Relaxed surfaces of MnMgO2 (R-3m)

Miller indices refer to the conventional cell with roughly a = 3.1 Å, c = 15.0 Å. A slab's termination, or an adsorbate's site, needn't be the most stable one. Unless it was free, the lattice is the bulk crystal's, which may come from another functional.

A (10-14) slab (12 Mg, 12 Mn and 24 O atoms), relaxed in r2SCAN+U:
48
Lattice="6.0893 0 0 0 6.1534 0 0 0 25.2381" pbc="T T F"
Mn 1.539 1.495 7.19
Mn 4.584 1.495 7.19
O 0.006 3.106 7.176
O 3.051 3.106 7.176
O 0.001 6.068 7.234
O 3.046 6.068 7.234
Mg 1.522 4.592 7.274
Mg 4.567 4.592 7.274
O 1.517 4.643 9.343
O 4.561 4.643 9.343
O 1.516 1.424 9.403
O 4.561 1.424 9.403
Mn 3.017 3.022 9.367
Mn 6.062 3.022 9.367
Mg 0.001 6.116 9.369
Mg 3.046 6.116 9.369
O 0.006 0.006 11.492
O 3.05 0.006 11.492
Mg 1.521 1.474 11.537
Mg 4.565 1.474 11.537
Mn 1.551 4.55 11.537
Mn 4.596 4.55 11.537
O 0.006 2.942 11.577
O 3.051 2.942 11.577
O 1.516 1.522 13.661
O 4.561 1.522 13.661
Mg 0.002 2.991 13.702
Mg 3.046 2.991 13.702
O 1.516 4.458 13.746
O 4.561 4.458 13.746
Mn 3.016 6.068 13.701
Mn 6.06 6.068 13.701
O 0.006 3.04 15.835
O 3.051 3.04 15.835
Mn 1.55 1.442 15.872
Mn 4.595 1.442 15.872
Mg 1.521 4.501 15.87
Mg 4.566 4.501 15.87
O 0.006 5.975 15.895
O 3.05 5.975 15.895
Mn 3.028 2.969 18.048
Mn 6.073 2.969 18.048
O 1.521 4.55 18.004
O 4.566 4.55 18.004
Mg 0 6.025 17.964
Mg 3.045 6.025 17.964
O 1.516 1.358 18.062
O 4.561 1.358 18.062
